Relaxed structures from a DFT study of the reaction PH3(g) → PH2* + H* (dissociative adsorption; PH2 goes to the Si atom and H to the Ge atom) at the two atoms of one dimer (bare Ge and bare Si) on clean Ge(001)-2×1

They can include metastable forms and reference structures, such as a clean host or a free molecule. Learned potentials proposed many of the starting structures, and made any amorphous part.

A slab (Ge111H35PSi), relaxed in r2SCAN+rVV10 with the first 64 atoms held:
148
Lattice="16.001 0 0 0 16.001 0 0 0 25" pbc="T T F"
H 2 0.829 6
H 6 0.829 6
H 10.001 0.829 6
H 14.001 0.829 6
H 2 3.171 6
H 6 3.171 6
H 10.001 3.171 6
H 14.001 3.171 6
H 2 4.829 6
H 6 4.829 6
H 10.001 4.829 6
H 14.001 4.829 6
H 2 7.171 6
H 6 7.171 6
H 10.001 7.171 6
H 14.001 7.171 6
H 2 8.83 6
H 6 8.83 6
H 10.001 8.83 6
H 14.001 8.83 6
H 2 11.172 6
H 6 11.172 6
H 10.001 11.172 6
H 14.001 11.172 6
H 2 12.83 6
H 6 12.83 6
H 10.001 12.83 6
H 14.001 12.83 6
H 2 15.172 6
H 6 15.172 6
H 10.001 15.172 6
H 14.001 15.172 6
Ge 2 2 7
Ge 6 2 7
Ge 10.001 2 7
Ge 14.001 2 7
Ge 2 6 7
Ge 6 6 7
Ge 10.001 6 7
Ge 14.001 6 7
Ge 2 10.001 7
Ge 6 10.001 7
Ge 10.001 10.001 7
Ge 14.001 10.001 7
Ge 2 14.001 7
Ge 6 14.001 7
Ge 10.001 14.001 7
Ge 14.001 14.001 7
Ge 0 2 8.414
Ge 4 2 8.414
Ge 8.001 2 8.414
Ge 12.001 2 8.414
Ge 0 6 8.414
Ge 4 6 8.414
Ge 8.001 6 8.414
Ge 12.001 6 8.414
Ge 0 10.001 8.414
Ge 4 10.001 8.414
Ge 8.001 10.001 8.414
Ge 12.001 10.001 8.414
Ge 0 14.001 8.414
Ge 4 14.001 8.414
Ge 8.001 14.001 8.414
Ge 12.001 14.001 8.414
Ge 4.016 0 9.826
Ge 7.94 0 9.825
Ge 12.012 -0.001 9.825
Ge 15.936 0 9.824
Ge 4.067 4.001 9.826
Ge 7.983 3.997 9.82
Ge 12.059 3.999 9.823
Ge 15.986 4.001 9.826
Ge 4.018 8 9.825
Ge 7.94 8.001 9.82
Ge 12.012 8 9.822
Ge 15.94 8.001 9.821
Ge 4.067 12 9.826
Ge 7.984 12.004 9.82
Ge 12.059 12.001 9.823
Ge 15.986 12.001 9.826
Ge 1.968 0 11.143
Ge 2.034 4.001 11.144
Ge 10.023 3.997 11.138
Ge 1.97 8.001 11.141
Ge 9.968 8 11.142
Ge 2.034 12.002 11.144
Ge 10.023 12.005 11.138
Ge 9.971 -0.001 11.151
Ge 5.974 0 11.333
Ge 13.968 0 11.331
Ge 6.036 4.004 11.336
Ge 14.027 4.001 11.33
Ge 5.977 8 11.329
Ge 13.974 8.001 11.321
Ge 6.036 11.996 11.336
Ge 14.027 11.999 11.33
Ge 2.003 2 12.532
Ge 10.002 2.001 12.534
Ge 2.006 6.003 12.533
Ge 10.006 5.988 12.512
Ge 2.005 9.999 12.531
Ge 10.006 10.012 12.509
Ge 2.003 14.002 12.535
Ge 10.003 14 12.537
Ge 6.009 2.001 12.795
Ge 13.999 2.001 12.792
Ge 6.024 6.008 12.8
Ge 13.995 6.004 12.785
Ge 6.024 9.993 12.801
Ge 13.994 9.996 12.787
Ge 6.009 14 12.793
Ge 14 13.999 12.791
Ge 0.088 1.868 14.126
Ge 8.098 1.871 14.136
Ge 3.918 2.129 14.126
Ge 11.915 2.137 14.132
Ge 3.922 5.872 14.127
Ge 11.882 5.91 14.082
Ge 0.084 6.125 14.119
Ge 8.124 6.146 14.133
Ge 0.085 9.875 14.12
Ge 8.125 9.855 14.132
Ge 3.921 10.131 14.126
Ge 11.881 10.09 14.081
Ge 3.92 13.873 14.128
Ge 11.917 13.864 14.135
Ge 0.086 14.13 14.127
Ge 8.095 14.129 14.138
Ge 3.016 0 14.915
Ge 11.017 0 14.925
Ge 0.988 3.998 14.91
Ge 9.002 4.006 14.905
Ge 3.024 8.001 14.924
Ge 0.989 12.001 14.912
Ge 9.002 11.995 14.904
Si 11.132 8.001 15.049
Ge 0.625 -0.001 15.74
Ge 8.627 0 15.746
Ge 3.378 4.001 15.737
Ge 11.387 4.035 15.714
Ge 0.625 8 15.723
Ge 3.378 12.001 15.738
Ge 11.386 11.965 15.714
Ge 8.708 8.001 15.765
H 13.694 8.008 16.891
P 12.287 8 17.024
H 12.087 6.901 17.883
H 12.075 9.09 17.89

A slab (Ge111H35PSi), relaxed in r2SCAN+rVV10 with the first 64 atoms held:
148
Lattice="16.001 0 0 0 16.001 0 0 0 25" pbc="T T F"
H 2 0.829 6
H 6 0.829 6
H 10.001 0.829 6
H 14.001 0.829 6
H 2 3.171 6
H 6 3.171 6
H 10.001 3.171 6
H 14.001 3.171 6
H 2 4.829 6
H 6 4.829 6
H 10.001 4.829 6
H 14.001 4.829 6
H 2 7.171 6
H 6 7.171 6
H 10.001 7.171 6
H 14.001 7.171 6
H 2 8.83 6
H 6 8.83 6
H 10.001 8.83 6
H 14.001 8.83 6
H 2 11.172 6
H 6 11.172 6
H 10.001 11.172 6
H 14.001 11.172 6
H 2 12.83 6
H 6 12.83 6
H 10.001 12.83 6
H 14.001 12.83 6
H 2 15.172 6
H 6 15.172 6
H 10.001 15.172 6
H 14.001 15.172 6
Ge 2 2 7
Ge 6 2 7
Ge 10.001 2 7
Ge 14.001 2 7
Ge 2 6 7
Ge 6 6 7
Ge 10.001 6 7
Ge 14.001 6 7
Ge 2 10.001 7
Ge 6 10.001 7
Ge 10.001 10.001 7
Ge 14.001 10.001 7
Ge 2 14.001 7
Ge 6 14.001 7
Ge 10.001 14.001 7
Ge 14.001 14.001 7
Ge 0 2 8.414
Ge 4 2 8.414
Ge 8.001 2 8.414
Ge 12.001 2 8.414
Ge 0 6 8.414
Ge 4 6 8.414
Ge 8.001 6 8.414
Ge 12.001 6 8.414
Ge 0 10.001 8.414
Ge 4 10.001 8.414
Ge 8.001 10.001 8.414
Ge 12.001 10.001 8.414
Ge 0 14.001 8.414
Ge 4 14.001 8.414
Ge 8.001 14.001 8.414
Ge 12.001 14.001 8.414
Ge 4.016 0 9.826
Ge 7.94 0 9.825
Ge 12.012 0 9.824
Ge 15.936 0 9.824
Ge 4.067 4.001 9.826
Ge 7.983 3.997 9.82
Ge 12.059 3.999 9.823
Ge 15.986 4.001 9.826
Ge 4.018 8 9.825
Ge 7.94 8.001 9.82
Ge 12.011 8 9.822
Ge 15.939 8.001 9.821
Ge 4.067 12 9.826
Ge 7.984 12.004 9.821
Ge 12.059 12.001 9.823
Ge 15.987 12 9.826
Ge 1.968 0 11.142
Ge 2.034 4 11.144
Ge 10.023 3.997 11.137
Ge 1.97 8 11.14
Ge 9.967 8 11.143
Ge 2.034 12.001 11.144
Ge 10.024 12.006 11.138
Ge 9.97 -0.001 11.15
Ge 5.974 0 11.334
Ge 13.968 -0.001 11.33
Ge 6.035 4.003 11.336
Ge 14.027 4.001 11.329
Ge 5.977 8 11.329
Ge 13.973 8 11.321
Ge 6.036 11.997 11.337
Ge 14.027 11.998 11.329
Ge 2.002 2 12.532
Ge 10.003 2.001 12.532
Ge 2.005 6.002 12.533
Ge 10.007 5.989 12.512
Ge 2.005 9.999 12.531
Ge 10.006 10.012 12.51
Ge 2.002 14.002 12.534
Ge 10.004 14 12.538
Ge 6.009 2 12.796
Ge 14 2.001 12.79
Ge 6.022 6.007 12.799
Ge 13.994 6.004 12.784
Ge 6.022 9.993 12.8
Ge 13.994 9.996 12.786
Ge 6.009 14 12.795
Ge 14 13.999 12.789
Ge 0.087 1.87 14.125
Ge 8.099 1.868 14.136
Ge 3.916 2.13 14.126
Ge 11.916 2.138 14.129
Ge 3.921 5.872 14.127
Ge 11.883 5.91 14.083
Ge 0.083 6.126 14.117
Ge 8.122 6.144 14.132
Ge 0.084 9.875 14.119
Ge 8.124 9.855 14.131
Ge 3.92 10.131 14.127
Ge 11.882 10.091 14.081
Ge 3.918 13.873 14.127
Ge 11.919 13.865 14.134
Ge 0.086 14.13 14.125
Ge 8.097 14.13 14.138
Ge 3.015 0 14.914
Ge 11.02 0.001 14.923
Ge 0.986 4 14.91
Ge 9.002 4.005 14.903
Ge 3.022 8.001 14.923
Ge 0.987 12.002 14.91
Ge 9.001 11.995 14.905
Si 11.133 8.001 15.049
Ge 0.624 -0.001 15.739
Ge 8.633 0 15.747
Ge 3.375 4.002 15.737
Ge 11.387 4.033 15.713
Ge 0.623 8 15.722
Ge 3.375 12.001 15.738
Ge 11.387 11.966 15.714
Ge 8.707 8 15.761
P 12.244 8.026 17.048
H 13.654 8.001 16.96
H 11.99 6.965 17.939
H 12.029 9.149 17.87
